Relaxed crystal structures

NiSe6I2 (P-1), relaxed in r2SCAN+rVV10:
{"group": "P-1", "cell": {"a": 4.407, "b": 7.683, "c": 8.285, "alpha": 64.24, "beta": 86.18, "gamma": 81.08}, "sites": [["Ni", "1a", 0, 0, 0], ["Se", "2i", 0.0762, 0.5195, 0.7471], ["Se", "2i", 0.1398, 0.7441, 0.2718], ["Se", "2i", 0.1785, 0.2169, 0.4942], ["I", "2i", 0.4168, 0.8266, 0.8783]]}

CuIn2Se3I (P1), relaxed in r2SCAN+rVV10:
{"group": "P1", "cell": {"a": 5.79, "b": 5.835, "c": 7.187, "alpha": 65.41, "beta": 65.97, "gamma": 89.09}, "sites": [["Cu", "1a", 0, 0, 0], ["In", "1a", 0.5654, 0.568, 0.0036], ["In", "1a", 0.715, 0.2969, 0.5571], ["I", "1a", 0.14, 0.1334, 0.2782], ["Se", "1a", 0.6176, 0.6973, 0.2862], ["Se", "1a", 0.3665, 0.8922, 0.7641], ["Se", "1a", 0.9342, 0.4066, 0.7664]]}

Ag2GaSe2I (I-4m2), relaxed in r2SCAN+rVV10:
{"group": "I-4m2", "cell": {"a": 4.05, "c": 19.942}, "sites": [["Ga", "2a", 0, 0, 0], ["Se", "4f", 0, 0.5, 0.0694], ["Ag", "4e", 0, 0, 0.348], ["I", "2d", 0, 0.5, 0.75]]}

Ag2GaSe2I (Cc), relaxed in r2SCAN+rVV10:
{"group": "Cc", "cell": {"a": 6.642, "b": 14.034, "c": 6.617, "beta": 89.41}, "sites": [["Ga", "4a", 0, 0.0693, 0], ["Ag", "4a", 0.0511, 0.3185, -0.1516], ["Ag", "4a", 0.1318, 0.8066, 1.0001], ["I", "4a", 0.3965, 0.0711, 0.0245], ["Se", "4a", 0.8765, 0.9268, 0.1595], ["Se", "4a", 0.9252, 0.2176, 0.161]]}

Ag2GaSe2I (Cc), relaxed in r2SCAN+rVV10:
{"group": "Cc", "cell": {"a": 12.945, "b": 7.458, "c": 6.889, "beta": 88.33}, "sites": [["Ga", "4a", 0, 0.1466, 0.5], ["Se", "4a", -0.0179, 0.1439, 0.8539], ["Se", "4a", 0.1388, 0.3209, 0.389], ["I", "4a", 0.823, 0.313, 0.4061], ["Ag", "4a", 0.1085, 0.359, 0.0228], ["Ag", "4a", 0.8153, 0.3058, 0.9887]]}
